Relaxed structures from a DFT study of an adlayer of atomic O on Si-terminated ZrSi2(021) (axes c < a < b)

They can include metastable forms and reference structures, such as a clean host or a free molecule. Learned potentials proposed many of the starting structures, and made any amorphous part.

A slab (OSi36Zr18), relaxed in rev-vdW-DF2 with the first 30 atoms held:
55
Lattice="9.9472 0 0 -3.7619 9.2084 0 0 0 25" pbc="T T F"
Si 2.498 0.55 6
Si 4.559 3.619 6
Si 6.621 6.689 6
Si 7.399 1.712 6.352
Si -0.487 4.781 6.352
Si 1.575 7.851 6.352
Zr 9.669 0.187 7.045
Zr 1.783 3.256 7.045
Zr 3.845 6.326 7.045
Zr 4.782 1.242 7.301
Zr 6.844 4.311 7.301
Zr -1.041 7.381 7.301
Si -0.833 2.787 7.994
Si 1.229 5.856 7.994
Si 3.291 8.926 7.994
Si 2.007 0.879 8.345
Si 4.068 3.949 8.345
Si 6.13 7.018 8.345
Si 5.917 2.707 9.291
Si -1.969 5.777 9.291
Si 0.093 8.846 9.291
Si 8.756 0.8 9.642
Si 0.871 3.869 9.642
Si 2.932 6.939 9.642
Zr 3.141 2.345 10.335
Zr 5.202 5.414 10.335
Zr -2.683 8.484 10.335
Zr 6.14 0.33 10.591
Zr 8.202 3.4 10.591
Zr 0.316 6.469 10.591
Si 0.514 1.879 11.293
Si 2.577 4.95 11.279
Si 4.64 8.021 11.293
Si 5.39 3.061 11.669
Si -2.468 6.12 11.655
Si -0.414 9.178 11.655
Si 7.198 1.846 12.595
Si -0.644 4.862 12.602
Si 1.44 7.966 12.603
Si 2.247 2.939 13.022
Si 4.315 6.017 13.022
Si -3.529 9.052 12.954
Zr 4.527 1.38 13.629
Zr 6.619 4.496 13.629
Zr -1.237 7.512 13.622
Zr -0.445 2.39 13.939
Zr 1.663 5.565 13.899
Zr 3.804 8.716 13.939
Si 1.84 0.973 14.505
Si 3.858 4.091 14.538
Si 5.98 7.137 14.505
Si -0.871 4.978 14.939
Si 1.247 8.132 14.939
Si 6.82 2.1 15.04
O 8.22 1.16 15.303

A slab (OSi36Zr18), relaxed in rev-vdW-DF2 with the first 30 atoms held:
55
Lattice="9.9472 0 0 -3.7619 9.2084 0 0 0 25" pbc="T T F"
Si 2.498 0.55 6
Si 4.559 3.619 6
Si 6.621 6.689 6
Si 7.399 1.712 6.352
Si -0.487 4.781 6.352
Si 1.575 7.851 6.352
Zr 9.669 0.187 7.045
Zr 1.783 3.256 7.045
Zr 3.845 6.326 7.045
Zr 4.782 1.242 7.301
Zr 6.844 4.311 7.301
Zr -1.041 7.381 7.301
Si -0.833 2.787 7.994
Si 1.229 5.856 7.994
Si 3.291 8.926 7.994
Si 2.007 0.879 8.345
Si 4.068 3.949 8.345
Si 6.13 7.018 8.345
Si 5.917 2.707 9.291
Si -1.969 5.777 9.291
Si 0.093 8.846 9.291
Si 8.756 0.8 9.642
Si 0.871 3.869 9.642
Si 2.932 6.939 9.642
Zr 3.141 2.345 10.335
Zr 5.202 5.414 10.335
Zr -2.683 8.484 10.335
Zr 6.14 0.33 10.591
Zr 8.202 3.4 10.591
Zr 0.316 6.469 10.591
Si 0.507 1.873 11.28
Si 2.571 4.954 11.279
Si 4.643 8.03 11.28
Si 5.426 3.037 11.643
Si -2.478 6.129 11.656
Si -0.426 9.184 11.657
Si 7.234 1.821 12.593
Si -0.643 4.902 12.603
Si 1.403 7.95 12.603
Si 2.227 2.906 12.938
Si 4.338 6.048 12.938
Si -3.549 9.064 13.022
Zr 4.549 1.375 13.619
Zr 6.633 4.477 13.619
Zr -1.248 7.519 13.644
Zr -0.4 2.483 13.865
Zr 3.735 8.638 13.866
Zr 1.724 5.524 14.046
Si 3.992 4.002 14.439
Si 1.833 1.025 14.545
Si 5.929 7.122 14.545
Si 7.02 1.965 14.935
Si -0.872 5.025 14.935
Si 1.201 8.115 14.935
O 2.925 4.72 15.484

A slab (O4Si36Zr18), relaxed in rev-vdW-DF2 with the first 30 atoms held:
58
Lattice="9.9472 0 0 -3.7619 9.2084 0 0 0 25" pbc="T T F"
Si 2.498 0.55 6
Si 4.559 3.619 6
Si 6.621 6.689 6
Si 7.399 1.712 6.352
Si -0.487 4.781 6.352
Si 1.575 7.851 6.352
Zr 9.669 0.187 7.045
Zr 1.783 3.256 7.045
Zr 3.845 6.326 7.045
Zr 4.782 1.242 7.301
Zr 6.844 4.311 7.301
Zr -1.041 7.381 7.301
Si -0.833 2.787 7.994
Si 1.229 5.856 7.994
Si 3.291 8.926 7.994
Si 2.007 0.879 8.345
Si 4.068 3.949 8.345
Si 6.13 7.018 8.345
Si 5.917 2.707 9.291
Si -1.969 5.777 9.291
Si 0.093 8.846 9.291
Si 8.756 0.8 9.642
Si 0.871 3.869 9.642
Si 2.932 6.939 9.642
Zr 3.141 2.345 10.335
Zr 5.202 5.414 10.335
Zr -2.683 8.484 10.335
Zr 6.14 0.33 10.591
Zr 8.202 3.4 10.591
Zr 0.316 6.469 10.591
Si 0.497 1.88 11.291
Si 2.576 4.951 11.277
Si 4.632 8.037 11.291
Si 5.446 3.023 11.625
Si -2.425 6.094 11.626
Si -0.373 9.149 11.626
Si 7.242 1.817 12.605
Si -0.61 4.835 12.619
Si 1.479 7.944 12.619
Si 2.234 2.938 12.908
Si 4.31 6.029 12.908
Si -3.545 9.062 12.891
Zr 4.549 1.375 13.577
Zr 6.632 4.476 13.577
Zr -1.23 7.508 13.596
Zr -0.402 2.357 14.094
Zr 1.72 5.525 14.065
Zr 3.851 8.688 14.093
Si 3.979 4.009 14.421
Si 1.969 0.916 14.488
Si 6.081 7.038 14.488
Si -0.902 4.998 14.944
Si 1.218 8.152 14.944
Si 6.756 2.143 15.016
O 8.114 1.231 15.39
O 0.911 1.622 15.515
O 2.927 4.715 15.49
O 5.027 7.751 15.514

A slab (O4Si36Zr18), relaxed in rev-vdW-DF2 with the first 30 atoms held:
58
Lattice="9.9472 0 0 -3.7619 9.2084 0 0 0 25" pbc="T T F"
Si 2.498 0.55 6
Si 4.559 3.619 6
Si 6.621 6.689 6
Si 7.399 1.712 6.352
Si -0.487 4.781 6.352
Si 1.575 7.851 6.352
Zr 9.669 0.187 7.045
Zr 1.783 3.256 7.045
Zr 3.845 6.326 7.045
Zr 4.782 1.242 7.301
Zr 6.844 4.311 7.301
Zr -1.041 7.381 7.301
Si -0.833 2.787 7.994
Si 1.229 5.856 7.994
Si 3.291 8.926 7.994
Si 2.007 0.879 8.345
Si 4.068 3.949 8.345
Si 6.13 7.018 8.345
Si 5.917 2.707 9.291
Si -1.969 5.777 9.291
Si 0.093 8.846 9.291
Si 8.756 0.8 9.642
Si 0.871 3.869 9.642
Si 2.932 6.939 9.642
Zr 3.141 2.345 10.335
Zr 5.202 5.414 10.335
Zr -2.683 8.484 10.335
Zr 6.14 0.33 10.591
Zr 8.202 3.4 10.591
Zr 0.316 6.469 10.591
Si 0.511 1.878 11.296
Si 2.574 4.952 11.322
Si 4.64 8.025 11.296
Si -2.464 6.083 11.629
Si -0.378 9.189 11.629
Si 5.427 3.036 11.688
Si 7.262 1.803 12.585
Si -0.64 4.877 12.638
Si 1.428 7.957 12.638
Si -3.573 9.082 12.946
Si 2.303 2.909 13.011
Si 4.363 5.977 13.011
Zr -1.328 7.573 13.481
Zr 4.54 1.308 13.7
Zr 6.692 4.511 13.7
Zr -0.382 2.436 13.99
Zr 1.722 5.525 14.04
Zr 3.785 8.641 13.991
Si 1.843 0.951 14.505
Si 3.932 4.04 14.533
Si 6.003 7.143 14.505
Si 6.861 2.072 15.01
Si -1.02 5.214 15.222
Si 0.972 8.182 15.221
O 8.241 1.143 15.341
O 0.344 4.261 15.34
O 2.371 7.281 15.34
O -0.239 6.843 15.353

A slab (O4Si36Zr18), relaxed in rev-vdW-DF2 with the first 30 atoms held:
58
Lattice="9.9472 0 0 -3.7619 9.2084 0 0 0 25" pbc="T T F"
Si 2.498 0.55 6
Si 4.559 3.619 6
Si 6.621 6.689 6
Si 7.399 1.712 6.352
Si -0.487 4.781 6.352
Si 1.575 7.851 6.352
Zr 9.669 0.187 7.045
Zr 1.783 3.256 7.045
Zr 3.845 6.326 7.045
Zr 4.782 1.242 7.301
Zr 6.844 4.311 7.301
Zr -1.041 7.381 7.301
Si -0.833 2.787 7.994
Si 1.229 5.856 7.994
Si 3.291 8.926 7.994
Si 2.007 0.879 8.345
Si 4.068 3.949 8.345
Si 6.13 7.018 8.345
Si 5.917 2.707 9.291
Si -1.969 5.777 9.291
Si 0.093 8.846 9.291
Si 8.756 0.8 9.642
Si 0.871 3.869 9.642
Si 2.932 6.939 9.642
Zr 3.141 2.345 10.335
Zr 5.202 5.414 10.335
Zr -2.683 8.484 10.335
Zr 6.14 0.33 10.591
Zr 8.202 3.4 10.591
Zr 0.316 6.469 10.591
Si 0.516 1.898 11.284
Si 2.568 4.957 11.289
Si 4.623 8.013 11.284
Si 5.457 3.016 11.634
Si -2.447 6.078 11.633
Si -0.367 9.175 11.632
Si 7.319 1.765 12.634
Si -0.63 4.879 12.588
Si 1.43 7.946 12.588
Si 2.31 2.975 12.936
Si 4.305 5.945 12.936
Si -3.613 9.108 12.931
Zr 4.603 1.415 13.606
Zr 6.616 4.412 13.606
Zr -1.289 7.547 13.566
Zr 1.673 5.558 13.997
Zr -0.263 2.574 14.126
Zr 3.703 8.478 14.125
Si 1.929 0.942 14.406
Si 6.043 7.066 14.406
Si 3.935 4.038 14.536
Si 7.042 1.951 14.951
Si -1.058 5.245 14.993
Si 0.929 8.204 14.994
O 0.357 4.41 15.374
O 2.238 7.21 15.374
O 0.937 1.637 15.514
O 5.024 7.722 15.513

A slab (O4Si36Zr18), relaxed in rev-vdW-DF2 with the first 30 atoms held:
58
Lattice="9.9472 0 0 -3.7619 9.2084 0 0 0 25" pbc="T T F"
Si 2.498 0.55 6
Si 4.559 3.619 6
Si 6.621 6.689 6
Si 7.399 1.712 6.352
Si -0.487 4.781 6.352
Si 1.575 7.851 6.352
Zr 9.669 0.187 7.045
Zr 1.783 3.256 7.045
Zr 3.845 6.326 7.045
Zr 4.782 1.242 7.301
Zr 6.844 4.311 7.301
Zr -1.041 7.381 7.301
Si -0.833 2.787 7.994
Si 1.229 5.856 7.994
Si 3.291 8.926 7.994
Si 2.007 0.879 8.345
Si 4.068 3.949 8.345
Si 6.13 7.018 8.345
Si 5.917 2.707 9.291
Si -1.969 5.777 9.291
Si 0.093 8.846 9.291
Si 8.756 0.8 9.642
Si 0.871 3.869 9.642
Si 2.932 6.939 9.642
Zr 3.141 2.345 10.335
Zr 5.202 5.414 10.335
Zr -2.683 8.484 10.335
Zr 6.14 0.33 10.591
Zr 8.202 3.4 10.591
Zr 0.316 6.469 10.591
Si 0.498 1.861 11.3
Si 2.591 4.976 11.294
Si 4.653 8.012 11.324
Si 5.455 3.028 11.636
Si -0.379 9.164 11.629
Si -2.497 6.121 11.685
Si 7.27 1.783 12.609
Si -0.663 4.902 12.62
Si 1.458 7.955 12.609
Si 2.214 2.938 12.872
Si 4.239 5.985 12.855
Si -3.561 9.114 12.863
Zr 4.573 1.39 13.609
Zr -1.257 7.569 13.643
Zr 6.605 4.449 13.733
Zr -0.368 2.495 14.036
Zr 1.695 5.539 14.017
Zr 3.853 8.574 14.047
Si 3.914 3.971 14.435
Si 1.911 0.921 14.505
Si 6.997 1.944 14.941
Si 1.23 8.136 14.939
Si -0.833 5.096 14.958
Si 6.419 7.083 15.178
O 0.827 1.682 15.485
O 2.879 4.713 15.471
O 6.102 5.503 15.459
O 5.074 7.96 15.522

A slab (O6Si36Zr18), relaxed in rev-vdW-DF2 with the first 30 atoms held:
60
Lattice="9.9472 0 0 -3.7619 9.2084 0 0 0 25" pbc="T T F"
Si 2.498 0.55 6
Si 4.559 3.619 6
Si 6.621 6.689 6
Si 7.399 1.712 6.352
Si -0.487 4.781 6.352
Si 1.575 7.851 6.352
Zr 9.669 0.187 7.045
Zr 1.783 3.256 7.045
Zr 3.845 6.326 7.045
Zr 4.782 1.242 7.301
Zr 6.844 4.311 7.301
Zr -1.041 7.381 7.301
Si -0.833 2.787 7.994
Si 1.229 5.856 7.994
Si 3.291 8.926 7.994
Si 2.007 0.879 8.345
Si 4.068 3.949 8.345
Si 6.13 7.018 8.345
Si 5.917 2.707 9.291
Si -1.969 5.777 9.291
Si 0.093 8.846 9.291
Si 8.756 0.8 9.642
Si 0.871 3.869 9.642
Si 2.932 6.939 9.642
Zr 3.141 2.345 10.335
Zr 5.202 5.414 10.335
Zr -2.683 8.484 10.335
Zr 6.14 0.33 10.591
Zr 8.202 3.4 10.591
Zr 0.316 6.469 10.591
Si 0.514 1.869 11.271
Si 2.57 4.952 11.29
Si 4.622 8.024 11.313
Si -0.398 9.173 11.614
Si 5.428 3.077 11.697
Si -2.474 6.091 11.668
Si -0.655 4.862 12.62
Si 1.402 7.956 12.61
Si 7.255 1.864 12.673
Si 2.25 2.906 12.93
Si 4.359 5.972 13.02
Si -3.572 9.05 12.967
Zr -1.272 7.571 13.549
Zr 4.532 1.348 13.578
Zr 6.641 4.484 13.863
Zr -0.298 2.434 13.955
Zr 1.683 5.513 13.974
Zr 3.691 8.56 14.042
Si 1.911 0.934 14.461
Si 3.854 3.947 14.451
Si 6.001 7.152 14.504
O 5.85 0.739 15.221
Si 6.965 1.95 15.203
Si -0.944 5.14 15.234
O -0.092 6.674 15.332
O 8.401 1.208 15.387
O 0.379 4.139 15.359
O 2.422 7.169 15.381
O 6.646 3.403 15.759
Si 1.121 7.71 16.248

A slab (O6Si36Zr18), relaxed in rev-vdW-DF2 with the first 30 atoms held:
60
Lattice="9.9472 0 0 -3.7619 9.2084 0 0 0 25" pbc="T T F"
Si 2.498 0.55 6
Si 4.559 3.619 6
Si 6.621 6.689 6
Si 7.399 1.712 6.352
Si -0.487 4.781 6.352
Si 1.575 7.851 6.352
Zr 9.669 0.187 7.045
Zr 1.783 3.256 7.045
Zr 3.845 6.326 7.045
Zr 4.782 1.242 7.301
Zr 6.844 4.311 7.301
Zr -1.041 7.381 7.301
Si -0.833 2.787 7.994
Si 1.229 5.856 7.994
Si 3.291 8.926 7.994
Si 2.007 0.879 8.345
Si 4.068 3.949 8.345
Si 6.13 7.018 8.345
Si 5.917 2.707 9.291
Si -1.969 5.777 9.291
Si 0.093 8.846 9.291
Si 8.756 0.8 9.642
Si 0.871 3.869 9.642
Si 2.932 6.939 9.642
Zr 3.141 2.345 10.335
Zr 5.202 5.414 10.335
Zr -2.683 8.484 10.335
Zr 6.14 0.33 10.591
Zr 8.202 3.4 10.591
Zr 0.316 6.469 10.591
Si 0.503 1.878 11.296
Si 2.575 4.963 11.296
Si 4.626 8.028 11.308
Si 5.471 3.036 11.607
Si -2.412 6.074 11.649
Si -0.38 9.134 11.607
Si -0.557 4.828 12.625
Si 7.217 1.8 12.682
Si 1.425 7.986 12.682
Si 2.229 2.957 12.921
Si 4.387 5.983 12.915
Si -3.518 9.023 12.915
Zr 4.492 1.437 13.445
Zr 6.663 4.377 13.652
Zr -1.17 7.524 13.652
Zr -0.385 2.334 14.095
Zr 1.816 5.613 14.095
Zr 3.867 8.538 14.114
Si 1.956 0.906 14.456
Si 4.024 3.985 14.456
Si 6.149 7.005 14.507
Si -0.805 4.995 14.95
Si 6.631 2.08 15.32
Si 0.944 8.422 15.319
O 8.004 1.147 15.352
O 2.327 7.504 15.353
O 5.327 0.876 15.486
O 0.897 1.587 15.512
O 2.993 4.708 15.512
O 5.12 7.697 15.556

A slab (O6Si36Zr18), relaxed in rev-vdW-DF2 with the first 30 atoms held:
60
Lattice="9.9472 0 0 -3.7619 9.2084 0 0 0 25" pbc="T T F"
Si 2.498 0.55 6
Si 4.559 3.619 6
Si 6.621 6.689 6
Si 7.399 1.712 6.352
Si -0.487 4.781 6.352
Si 1.575 7.851 6.352
Zr 9.669 0.187 7.045
Zr 1.783 3.256 7.045
Zr 3.845 6.326 7.045
Zr 4.782 1.242 7.301
Zr 6.844 4.311 7.301
Zr -1.041 7.381 7.301
Si -0.833 2.787 7.994
Si 1.229 5.856 7.994
Si 3.291 8.926 7.994
Si 2.007 0.879 8.345
Si 4.068 3.949 8.345
Si 6.13 7.018 8.345
Si 5.917 2.707 9.291
Si -1.969 5.777 9.291
Si 0.093 8.846 9.291
Si 8.756 0.8 9.642
Si 0.871 3.869 9.642
Si 2.932 6.939 9.642
Zr 3.141 2.345 10.335
Zr 5.202 5.414 10.335
Zr -2.683 8.484 10.335
Zr 6.14 0.33 10.591
Zr 8.202 3.4 10.591
Zr 0.316 6.469 10.591
Si 0.514 1.891 11.271
Si 2.577 4.95 11.255
Si 4.629 8.017 11.271
Si 3.352 0.021 11.639
Si 7.434 6.097 11.639
Si 5.488 2.995 11.706
Si -0.728 4.941 12.644
Si 1.336 8.014 12.644
Si 7.41 1.704 12.686
Si 2.325 2.932 12.936
Si 4.35 5.947 12.936
Si -3.627 9.118 13.04
Zr -1.367 7.6 13.495
Zr 4.55 1.446 13.775
Zr 6.568 4.449 13.775
Zr 1.674 5.557 13.892
Zr -0.217 2.676 14.034
Zr 3.626 8.397 14.034
Si 1.899 1.016 14.459
Si 3.82 4.115 14.478
Si 5.963 7.066 14.459
O 5.998 2.654 15.195
Si 7.335 1.755 15.349
O 0.392 4.521 15.289
O 2.148 7.136 15.289
Si -1.067 5.345 15.421
Si 0.834 8.175 15.421
O -0.514 7.027 15.497
O 7.163 0.235 15.804
O 8.677 2.487 15.804

A slab (O8Si36Zr18), relaxed in rev-vdW-DF2 with the first 30 atoms held:
62
Lattice="9.9472 0 0 -3.7619 9.2084 0 0 0 25" pbc="T T F"
Si 2.498 0.55 6
Si 4.559 3.619 6
Si 6.621 6.689 6
Si 7.399 1.712 6.352
Si -0.487 4.781 6.352
Si 1.575 7.851 6.352
Zr 9.669 0.187 7.045
Zr 1.783 3.256 7.045
Zr 3.845 6.326 7.045
Zr 4.782 1.242 7.301
Zr 6.844 4.311 7.301
Zr -1.041 7.381 7.301
Si -0.833 2.787 7.994
Si 1.229 5.856 7.994
Si 3.291 8.926 7.994
Si 2.007 0.879 8.345
Si 4.068 3.949 8.345
Si 6.13 7.018 8.345
Si 5.917 2.707 9.291
Si -1.969 5.777 9.291
Si 0.093 8.846 9.291
Si 8.756 0.8 9.642
Si 0.871 3.869 9.642
Si 2.932 6.939 9.642
Zr 3.141 2.345 10.335
Zr 5.202 5.414 10.335
Zr -2.683 8.484 10.335
Zr 6.14 0.33 10.591
Zr 8.202 3.4 10.591
Zr 0.316 6.469 10.591
Si 2.576 4.95 11.245
Si 0.519 1.911 11.264
Si 4.614 8.017 11.277
Si 3.372 0.018 11.617
Si 7.456 6.089 11.632
Si 5.477 2.991 11.7
Si 7.388 1.701 12.691
Si -0.728 4.963 12.703
Si 1.348 8.013 12.65
Si 2.305 2.92 12.916
Si 4.317 5.909 12.903
Si -3.608 9.2 12.947
Zr -1.344 7.645 13.468
Zr 4.527 1.428 13.767
Zr 6.541 4.42 13.859
Zr 1.708 5.568 13.879
Zr -0.244 2.633 14.052
Zr 3.632 8.354 14.136
Si 6.061 7.123 14.283
Si 1.896 1.029 14.461
Si 3.776 4.067 14.472
O 5.959 2.708 15.172
Si -0.97 5.45 15.203
O 0.359 4.507 15.32
O 2.045 7.101 15.325
Si 7.244 1.748 15.382
O 5.029 7.58 15.46
Si 0.769 8.164 15.543
O -0.616 7.048 15.616
O 7.554 4.878 15.662
O 6.781 0.282 15.785
O 8.689 2.257 15.803

A slab (O8Si36Zr18), relaxed in rev-vdW-DF2 with the first 30 atoms held:
62
Lattice="9.9472 0 0 -3.7619 9.2084 0 0 0 25" pbc="T T F"
Si 2.498 0.55 6
Si 4.559 3.619 6
Si 6.621 6.689 6
Si 7.399 1.712 6.352
Si -0.487 4.781 6.352
Si 1.575 7.851 6.352
Zr 9.669 0.187 7.045
Zr 1.783 3.256 7.045
Zr 3.845 6.326 7.045
Zr 4.782 1.242 7.301
Zr 6.844 4.311 7.301
Zr -1.041 7.381 7.301
Si -0.833 2.787 7.994
Si 1.229 5.856 7.994
Si 3.291 8.926 7.994
Si 2.007 0.879 8.345
Si 4.068 3.949 8.345
Si 6.13 7.018 8.345
Si 5.917 2.707 9.291
Si -1.969 5.777 9.291
Si 0.093 8.846 9.291
Si 8.756 0.8 9.642
Si 0.871 3.869 9.642
Si 2.932 6.939 9.642
Zr 3.141 2.345 10.335
Zr 5.202 5.414 10.335
Zr -2.683 8.484 10.335
Zr 6.14 0.33 10.591
Zr 8.202 3.4 10.591
Zr 0.316 6.469 10.591
Si 0.523 1.901 11.275
Si 2.565 4.952 11.286
Si 4.615 8.017 11.315
Si -2.444 6.089 11.627
Si -0.399 9.176 11.597
Si 5.484 2.985 11.675
Si 7.428 1.744 12.583
Si 1.335 7.929 12.648
Si -0.648 4.948 12.717
Si 2.32 2.889 12.926
Si 4.341 5.943 12.924
Si -3.568 9.18 12.939
Zr -1.329 7.632 13.527
Zr 4.544 1.275 13.615
Zr 6.617 4.491 13.698
Zr -0.243 2.557 14.065
Zr 1.834 5.483 14.062
Zr 3.56 8.48 14.136
Si 6.035 7.185 14.38
Si 1.932 0.997 14.481
Si 4.023 3.875 14.473
Si 7.002 2.186 15.079
O 6.115 0.782 15.185
Si -1.009 5.315 15.222
O 0.286 4.339 15.356
O 2.033 7.248 15.355
O 3.046 4.636 15.529
O 4.935 7.759 15.459
O -0.614 6.877 15.649
O 8.497 1.989 15.664
O 7.493 4.799 15.671
Si 0.692 8.049 15.948

A slab (O8Si36Zr18), relaxed in rev-vdW-DF2 with the first 30 atoms held:
62
Lattice="9.9472 0 0 -3.7619 9.2084 0 0 0 25" pbc="T T F"
Si 2.498 0.55 6
Si 4.559 3.619 6
Si 6.621 6.689 6
Si 7.399 1.712 6.352
Si -0.487 4.781 6.352
Si 1.575 7.851 6.352
Zr 9.669 0.187 7.045
Zr 1.783 3.256 7.045
Zr 3.845 6.326 7.045
Zr 4.782 1.242 7.301
Zr 6.844 4.311 7.301
Zr -1.041 7.381 7.301
Si -0.833 2.787 7.994
Si 1.229 5.856 7.994
Si 3.291 8.926 7.994
Si 2.007 0.879 8.345
Si 4.068 3.949 8.345
Si 6.13 7.018 8.345
Si 5.917 2.707 9.291
Si -1.969 5.777 9.291
Si 0.093 8.846 9.291
Si 8.756 0.8 9.642
Si 0.871 3.869 9.642
Si 2.932 6.939 9.642
Zr 3.141 2.345 10.335
Zr 5.202 5.414 10.335
Zr -2.683 8.484 10.335
Zr 6.14 0.33 10.591
Zr 8.202 3.4 10.591
Zr 0.316 6.469 10.591
Si 0.521 1.906 11.285
Si 2.591 4.944 11.265
Si 4.632 8.002 11.323
Si 3.356 0.012 11.625
Si 5.501 3.007 11.7
Si 7.41 6.137 11.692
Si 1.3 7.999 12.643
Si 7.393 1.711 12.672
Si -0.761 5.003 12.729
Si 2.276 2.939 12.816
Si 4.342 5.971 12.938
Si -3.713 9.146 12.931
Zr -1.4 7.719 13.572
Zr 4.565 1.442 13.747
Zr 6.492 4.463 13.915
Zr 1.705 5.56 13.86
Zr -0.247 2.651 14.01
Zr 3.548 8.396 14.03
Si 5.935 7.224 14.448
Si 2.023 1.226 14.623
Si 3.587 3.829 14.687
O 5.999 2.672 15.173
Si -0.949 5.433 15.208
O 0.387 4.497 15.319
O 2.1 7.104 15.298
Si 7.308 1.738 15.37
O 3.309 2.233 15.429
Si 0.806 8.123 15.635
O 7.571 4.882 15.679
O -0.58 7.017 15.664
O 6.995 0.231 15.793
O 8.734 2.3 15.786

A slab (O10Si36Zr18), relaxed in rev-vdW-DF2 with the first 30 atoms held:
64
Lattice="9.9472 0 0 -3.7619 9.2084 0 0 0 25" pbc="T T F"
Si 2.498 0.55 6
Si 4.559 3.619 6
Si 6.621 6.689 6
Si 7.399 1.712 6.352
Si -0.487 4.781 6.352
Si 1.575 7.851 6.352
Zr 9.669 0.187 7.045
Zr 1.783 3.256 7.045
Zr 3.845 6.326 7.045
Zr 4.782 1.242 7.301
Zr 6.844 4.311 7.301
Zr -1.041 7.381 7.301
Si -0.833 2.787 7.994
Si 1.229 5.856 7.994
Si 3.291 8.926 7.994
Si 2.007 0.879 8.345
Si 4.068 3.949 8.345
Si 6.13 7.018 8.345
Si 5.917 2.707 9.291
Si -1.969 5.777 9.291
Si 0.093 8.846 9.291
Si 8.756 0.8 9.642
Si 0.871 3.869 9.642
Si 2.932 6.939 9.642
Zr 3.141 2.345 10.335
Zr 5.202 5.414 10.335
Zr -2.683 8.484 10.335
Zr 6.14 0.33 10.591
Zr 8.202 3.4 10.591
Zr 0.316 6.469 10.591
Si 0.529 1.902 11.314
Si 2.591 4.925 11.355
Si 4.614 8.003 11.36
Si -2.428 6.134 11.622
Si -0.398 9.143 11.571
Si 5.425 3.023 11.698
Si 1.346 7.893 12.61
Si 7.31 1.842 12.674
Si -0.627 4.941 12.721
Si 2.347 2.858 12.928
Si 4.358 6.01 12.891
Si -3.67 9.152 12.879
Zr 4.508 1.168 13.578
Zr 6.648 4.619 13.639
Zr -1.33 7.671 13.568
Zr -0.289 2.508 14.09
Zr 1.878 5.463 14.079
Zr 3.555 8.441 14.141
Si 6.077 7.254 14.437
Si 1.971 1.022 14.665
Si 3.784 3.359 15.031
Si 6.814 2.161 15.062
O 6.053 0.702 15.157
Si -0.953 5.269 15.186
O 5.488 3.243 15.264
O 0.329 4.286 15.38
O 2.027 7.206 15.358
O 4.931 7.795 15.488
O 3.321 1.841 15.554
O 3.136 4.689 15.597
O 7.53 4.748 15.574
O 8.297 2.094 15.67
O -0.591 6.813 15.67
Si 0.712 7.94 16.096

A slab (O10Si36Zr18), relaxed in rev-vdW-DF2 with the first 30 atoms held:
64
Lattice="9.9472 0 0 -3.7619 9.2084 0 0 0 25" pbc="T T F"
Si 2.498 0.55 6
Si 4.559 3.619 6
Si 6.621 6.689 6
Si 7.399 1.712 6.352
Si -0.487 4.781 6.352
Si 1.575 7.851 6.352
Zr 9.669 0.187 7.045
Zr 1.783 3.256 7.045
Zr 3.845 6.326 7.045
Zr 4.782 1.242 7.301
Zr 6.844 4.311 7.301
Zr -1.041 7.381 7.301
Si -0.833 2.787 7.994
Si 1.229 5.856 7.994
Si 3.291 8.926 7.994
Si 2.007 0.879 8.345
Si 4.068 3.949 8.345
Si 6.13 7.018 8.345
Si 5.917 2.707 9.291
Si -1.969 5.777 9.291
Si 0.093 8.846 9.291
Si 8.756 0.8 9.642
Si 0.871 3.869 9.642
Si 2.932 6.939 9.642
Zr 3.141 2.345 10.335
Zr 5.202 5.414 10.335
Zr -2.683 8.484 10.335
Zr 6.14 0.33 10.591
Zr 8.202 3.4 10.591
Zr 0.316 6.469 10.591
Si 0.53 1.886 11.321
Si 4.635 8 11.351
Si 2.591 4.954 11.49
Si -2.385 6.085 11.583
Si -0.405 9.158 11.605
Si 5.421 3.037 11.671
Si 7.269 1.829 12.639
Si -0.57 4.819 12.585
Si 1.378 7.949 12.646
Si 2.201 2.84 12.912
Si -3.569 9.202 12.896
Si 4.392 6.081 12.958
Zr 4.503 1.309 13.523
Zr 6.722 4.526 13.549
Zr -1.285 7.523 13.598
Zr 3.691 8.634 13.954
Zr -0.406 2.453 14.088
Zr 1.678 5.454 14.406
Si 1.889 0.936 14.462
O 7.039 6.636 14.688
O 5.963 0.683 15.224
O -0.242 6.441 15.165
Si 5.489 6.766 15.177
O 3.117 4.354 15.335
Si -1.076 4.968 15.344
Si 6.57 2.336 15.376
O 0.327 4.042 15.442
O 2.315 7.327 15.373
Si 4.744 4.224 15.521
O 4.977 8.239 15.52
O 8.146 2.095 15.687
Si 1.362 8.474 16.105
O 5.16 5.642 16.32
O 5.368 2.928 16.413
